Relaxed structures: R-3m PdCoO2(01-12) on F-43m CdTe(100)

5 cells of PdCoO2(01-12) on 4 of CdTe(100), with [20-2-1] along [001]; the film is strained by +3.6% and −4.8% in the plane and +1.3% along its normal. The learned potential PET-MAD placed the film on the substrate, for up to three pairs of terminations. DFT then relaxed up to 6 Å on each side of the interface, with the rest of the substrate held and the rest of the film rigid, and the same atoms of each slab alone.

The interface (28 Cd, 25 Co, 50 O, 25 Pd and 28 Te atoms), relaxed in r2SCAN+rVV10:
156
Lattice="4.6152 4.6152 0 -9.2304 9.2304 0 0 0 48" pbc="T T F"
Te -0.024 2.299 6.855
Te -4.64 6.915 6.855
Cd 0.002 0.595 8.926
Cd 0.013 4.02 8.916
Cd -4.614 5.21 8.926
Cd -4.602 8.635 8.916
Te -2.304 4.622 10.44
Te -6.919 9.237 10.44
Te 2.309 4.622 10.451
Te -2.306 9.238 10.451
Cd -2.283 6.926 12.095
Cd 2.286 6.935 12.097
Cd -6.899 11.541 12.095
Cd -2.329 11.551 12.097
Te 0 2.308 13.718
Te -4.615 6.923 13.718
Te 0 6.923 13.718
Te -4.615 11.538 13.718
Cd 0 0 15.349
Cd -4.615 4.615 15.349
Cd 0 4.615 15.349
Cd -4.615 9.23 15.349
Te -2.308 4.615 16.981
Te 2.308 4.615 16.981
Te -6.923 9.23 16.981
Te -2.308 9.23 16.981
Cd -2.308 2.308 18.613
Cd 2.308 2.308 18.613
Cd -6.923 6.923 18.613
Cd -2.308 6.923 18.613
Te 0 2.308 20.244
Te -4.615 6.923 20.244
Te 0 6.923 20.244
Te -4.615 11.538 20.244
Cd 0 0 21.876
Cd -4.615 4.615 21.876
Cd 0 4.615 21.876
Cd -4.615 9.23 21.876
Te -2.308 4.615 23.508
Te 2.308 4.615 23.508
Te -6.923 9.23 23.508
Te -2.308 9.23 23.508
Cd -2.204 2.314 25.149
Cd -2.57 6.893 25.079
Cd -6.688 11.543 25.126
Cd -6.784 6.946 25.182
Te -0.144 6.993 26.488
Te 0.185 2.399 26.728
Te -4.468 11.888 26.807
Te -4.61 6.63 26.972
Cd -0.129 4.839 28.174
Cd 0.015 0.284 28.654
Cd -3.619 8.575 28.736
Cd -0.643 8.814 28.713
Te -2.434 3.166 29.096
Te -6.031 10.411 29.102
O 2.8 4.428 30.318
O 0.012 5.377 30.346
O -2.799 6.308 30.373
O -5.535 7.234 30.431
O -3.72 12.742 30.365
Pd -1.197 1.601 31.04
Co 1.096 3.99 31.035
Co -1.736 4.853 30.977
Co -4.468 5.851 31.043
Pd -2.174 8.086 31.023
Co -5.42 12.188 30.979
Pd 0.535 7.187 31.088
Pd -4.928 8.983 31.14
Pd -7.785 9.921 31.092
Co -2.603 11.384 31.054
O 2.085 2.497 31.643
O -0.625 3.418 31.625
O -1.586 9.893 31.629
O -3.442 4.359 31.662
O -4.324 10.795 31.662
O 1.243 4.5 32.828
O -1.523 5.426 32.812
O -4.304 6.339 32.849
O -7.067 7.263 32.842
O -5.224 12.81 32.803
Pd -0.03 0.727 33.416
Co 2.292 3.042 33.419
Co -0.473 3.966 33.415
Co -3.241 4.891 33.43
Pd 1.831 6.266 33.434
Pd -0.941 7.183 33.422
Pd -3.704 8.102 33.426
Pd -6.484 9.035 33.45
Co -1.404 10.417 33.427
Co -4.17 11.353 33.425
O 0.574 2.503 34.01
O -2.189 3.43 34.011
O -0.347 8.962 34.013
O -3.12 9.885 34.012
O -5.887 10.817 34.014
O 2.469 3.571 35.225
O -0.301 4.493 35.222
O -3.068 5.417 35.231
O -5.84 6.337 35.227
O -3.994 11.879 35.229
Co 0.751 3.031 35.808
Co -2.018 3.954 35.808
Co -4.787 4.877 35.808
Pd 3.054 5.34 35.807
Pd 0.285 6.263 35.807
Pd -2.484 7.186 35.807
Pd -5.253 8.109 35.807
Pd -8.022 9.032 35.807
Co -2.941 10.415 35.808
Co -5.71 11.338 35.808
O -0.966 2.494 36.383
O 0.88 8.032 36.383
O -1.889 8.955 36.383
O -4.658 9.878 36.383
O -7.428 10.801 36.383
O 0.925 3.551 37.607
O -1.844 4.474 37.607
O -4.614 5.397 37.607
O -2.768 10.935 37.607
O -5.537 11.859 37.607
Co 1.978 2.096 38.195
Co -0.791 3.019 38.195
Co -3.56 3.942 38.195
Pd 4.283 4.403 38.165
Pd 1.514 5.326 38.165
Pd -1.255 6.249 38.165
Pd -4.024 7.172 38.165
Pd -6.793 8.095 38.165
Co -1.714 9.48 38.195
Co -4.483 10.403 38.195
O 0.262 1.56 38.758
O 2.108 7.098 38.758
O -0.661 8.021 38.758
O -3.431 8.944 38.758
O -6.2 9.867 38.758
O 2.144 2.592 40.015
O -0.626 3.516 40.015
O -3.395 4.439 40.015
O -1.549 9.977 40.015
O -4.318 10.9 40.015
Co 0.403 1.986 40.545
Co -2.366 2.909 40.545
Pd 2.749 4.412 40.484
Pd -0.02 5.335 40.484
Pd -2.789 6.258 40.484
Pd -5.558 7.181 40.484
Co -0.52 8.447 40.545
Co -3.289 9.37 40.545
Co -6.059 10.293 40.545
Pd -3.712 12.72 40.484
O -1.287 1.53 41.144
O 0.559 7.068 41.144
O -2.21 7.991 41.144
O -4.98 8.914 41.144
O -7.749 9.837 41.144

The strained slab of R-3m PdCoO2(01-12) alone (25 Co, 50 O and 25 Pd atoms), relaxed in r2SCAN+rVV10:
100
Lattice="4.6152 4.6152 0 -9.2304 9.2304 0 0 0 24" pbc="T T F"
O 2.807 4.584 6.67
O 0.038 5.507 6.67
O -2.731 6.43 6.67
O -5.5 7.353 6.67
O -8.269 8.276 6.67
Pd -1.228 1.71 7.313
Co 1.113 4.119 7.261
Co -1.656 5.042 7.261
Co -4.425 5.965 7.261
Pd 0.618 7.249 7.313
Pd -2.151 8.172 7.313
Pd -4.92 9.095 7.313
Pd -7.689 10.018 7.313
Co -2.579 11.503 7.261
Co -5.348 12.426 7.261
O 2.144 2.597 7.809
O -0.625 3.52 7.809
O -3.394 4.443 7.809
O -1.548 9.981 7.809
O -4.317 10.904 7.809
O 1.259 4.555 9.05
O -1.51 5.478 9.05
O -4.28 6.401 9.05
O -7.049 7.324 9.05
O -5.202 12.862 9.05
Pd 0.002 0.785 9.631
Co 2.31 3.094 9.613
Co -0.459 4.017 9.613
Co -3.228 4.94 9.613
Pd 1.848 6.323 9.631
Pd -0.921 7.246 9.631
Pd -3.69 8.169 9.631
Pd -6.459 9.092 9.631
Co -1.382 10.479 9.613
Co -4.151 11.402 9.613
O 0.593 2.556 10.2
O -2.176 3.479 10.2
O -0.33 9.018 10.2
O -3.099 9.941 10.2
O -5.869 10.864 10.2
O 2.484 3.615 11.423
O -0.285 4.538 11.423
O -3.055 5.461 11.423
O -5.824 6.384 11.423
O -3.978 11.922 11.423
Co 0.768 3.078 12.001
Co -2.002 4.001 12.001
Co -4.771 4.924 12.001
Pd 3.07 5.386 11.999
Pd 0.301 6.309 11.999
Pd -2.468 7.232 11.999
Pd -5.237 8.155 11.999
Pd -8.006 9.079 11.999
Co -2.925 10.462 12.001
Co -5.694 11.385 12.001
O -0.95 2.54 12.575
O 0.896 8.079 12.575
O -1.873 9.002 12.575
O -4.642 9.925 12.575
O -7.411 10.848 12.575
O 0.941 3.598 13.799
O -1.828 4.521 13.799
O -4.597 5.444 13.799
O -2.751 10.982 13.799
O -5.52 11.905 13.799
Co 1.994 2.142 14.388
Co -0.775 3.065 14.388
Co -3.544 3.988 14.388
Pd 4.3 4.449 14.357
Pd 1.531 5.372 14.357
Pd -1.239 6.295 14.357
Pd -4.008 7.218 14.357
Pd -6.777 8.142 14.357
Co -1.698 9.527 14.388
Co -4.467 10.45 14.388
O 0.278 1.607 14.951
O -2.491 2.53 14.951
O -0.645 8.068 14.951
O -3.414 8.991 14.951
O -6.184 9.914 14.951
O 2.16 2.639 16.208
O -0.609 3.562 16.208
O -3.379 4.485 16.208
O -1.532 10.023 16.208
O -4.302 10.946 16.208
Co 0.419 2.032 16.738
Co -2.35 2.955 16.738
Pd 2.766 4.459 16.676
Pd -0.004 5.382 16.676
Pd -2.773 6.305 16.676
Pd -5.542 7.228 16.676
Co -0.504 8.494 16.738
Co -3.273 9.417 16.738
Co -6.042 10.34 16.738
Pd -3.696 12.766 16.676
O -1.271 1.576 17.337
O 0.575 7.114 17.337
O -2.194 8.037 17.337
O -4.963 8.96 17.337
O -7.732 9.883 17.337

The interface (28 Cd, 25 Co, 50 O, 25 Pd and 28 Te atoms), relaxed in r2SCAN+rVV10:
156
Lattice="4.6152 4.6152 0 -9.2304 9.2304 0 0 0 46.08" pbc="T T F"
Te -0.323 2.311 6.803
Cd 2.305 2.304 6.767
Te -4.938 6.926 6.803
Cd -2.311 6.919 6.767
Te 0.319 6.923 6.799
Te -4.296 11.539 6.799
Cd 0 0.001 8.479
Cd -4.615 4.616 8.479
Cd 0 4.618 8.483
Cd -4.615 9.233 8.483
Te -2.309 4.63 10.13
Te 2.308 4.602 10.13
Te -6.925 9.245 10.13
Te -2.307 9.217 10.13
Cd -2.308 2.308 11.755
Cd 2.308 2.308 11.755
Cd -6.923 6.923 11.755
Cd -2.308 6.923 11.755
Te 0 2.308 13.386
Te -4.615 6.923 13.386
Te 0 6.923 13.386
Te -4.615 11.538 13.386
Cd 0 0 15.018
Cd -4.615 4.615 15.018
Cd 0 4.615 15.018
Cd -4.615 9.23 15.018
Te -2.308 4.615 16.65
Te 2.308 4.615 16.65
Te -6.923 9.23 16.65
Te -2.308 9.23 16.65
Cd -2.308 2.308 18.282
Cd 2.308 2.308 18.282
Cd -6.923 6.923 18.282
Cd -2.308 6.923 18.282
Te 0 2.308 19.913
Te -4.615 6.923 19.913
Te 0 6.923 19.913
Te -4.615 11.538 19.913
Cd 0 0 21.545
Cd -4.615 4.615 21.545
Cd 0 4.615 21.545
Cd -4.615 9.23 21.545
Te -2.331 9.217 23.077
Te -6.912 9.518 23.133
Te -2.265 4.445 23.185
Te 2.299 4.604 23.266
Cd -6.858 7.085 24.428
Cd -2.345 6.864 24.609
Cd 2.23 6.819 25.022
Cd -6.784 11.657 25.119
Te -4.708 6.473 26.042
Te -4.243 11.819 26.423
Te -0.211 7.205 26.481
Te 0.054 1.913 26.663
Cd -4.175 9.074 26.818
Cd -0.735 4.557 27.131
O 2.616 3.972 28.614
O -3.761 4.931 28.634
O 1.783 6.734 28.652
O -5.739 10.391 28.655
O -4.751 7.784 28.758
Co 2.112 2.286 29.223
Co -5.186 5.995 29.197
Co 0.339 7.823 29.151
Pd -3.943 11.01 29.227
Pd -1.117 2.748 29.289
Pd 4.365 4.551 29.254
Co 1.296 5.075 29.257
Pd -2.05 5.513 29.317
Pd -2.958 8.317 29.322
Co -6.201 8.753 29.307
O -1.137 8.884 29.744
O 0.672 3.356 29.82
O -0.229 6.113 29.794
O -6.747 6.992 29.78
O -7.706 9.791 29.822
O 1.706 5.22 31.049
O -4.763 6.146 31.011
O 0.792 7.993 30.992
O -6.613 11.674 31.01
O -5.708 8.911 31.056
Pd -1.146 1.19 31.615
Co 1.169 3.507 31.608
Pd -2.06 3.956 31.599
Co 0.25 6.283 31.591
Pd -2.993 6.735 31.621
Co -6.233 7.18 31.592
Co -0.67 9.04 31.57
Pd -3.925 9.515 31.604
Co -7.161 9.964 31.608
Pd -4.849 12.267 31.591
O 0.621 1.791 32.185
O -0.294 4.558 32.182
O -1.213 7.327 32.173
O -7.697 8.24 32.184
O -2.144 10.084 32.172
O 1.682 3.674 33.409
O 0.757 6.447 33.405
O -5.705 7.366 33.396
O -0.166 9.213 33.393
O -6.627 10.137 33.404
Co 1.142 1.959 33.98
Pd -2.087 2.416 33.978
Pd 3.451 4.262 33.978
Co 0.219 4.728 33.98
Pd -3.01 5.185 33.978
Co -0.704 7.497 33.98
Pd -3.933 7.954 33.978
Co -7.165 8.42 33.98
Co -1.627 10.266 33.98
Pd -4.856 10.723 33.978
O -0.318 3.01 34.554
O -1.241 5.779 34.554
O -2.164 8.549 34.554
O -8.625 9.472 34.554
O -3.087 11.318 34.554
O 1.662 2.132 35.778
O 0.739 4.901 35.778
O -5.722 5.824 35.778
O -0.184 7.67 35.778
O -6.645 8.593 35.778
Pd -3.024 3.645 36.337
Pd 2.514 5.491 36.337
Pd -3.947 6.414 36.337
Pd -4.87 9.183 36.337
Pd -5.793 11.952 36.337
Co 0.207 3.186 36.367
Co -0.716 5.955 36.367
Co -1.639 8.724 36.367
Co -8.101 9.647 36.367
Co -2.562 11.493 36.367
O -0.329 1.469 36.93
O -1.252 4.238 36.93
O -2.175 7.007 36.93
O -3.098 9.776 36.93
O -4.021 12.546 36.93
O 0.704 3.351 38.187
O -0.219 6.12 38.187
O -6.681 7.043 38.187
O -1.142 8.889 38.187
O -7.604 9.812 38.187
Co 0.097 1.61 38.717
Pd 2.523 3.957 38.655
Co -0.826 4.379 38.717
Pd -3.938 4.88 38.655
Pd 1.6 6.726 38.655
Co -1.749 7.148 38.717
Pd -4.861 7.649 38.655
Co -2.672 9.918 38.717
Pd -5.784 10.418 38.655
Co -3.595 12.687 38.717
O -1.282 2.689 39.316
O 4.256 4.535 39.316
O -2.205 5.458 39.316
O -3.128 8.227 39.316
O -4.051 10.997 39.316
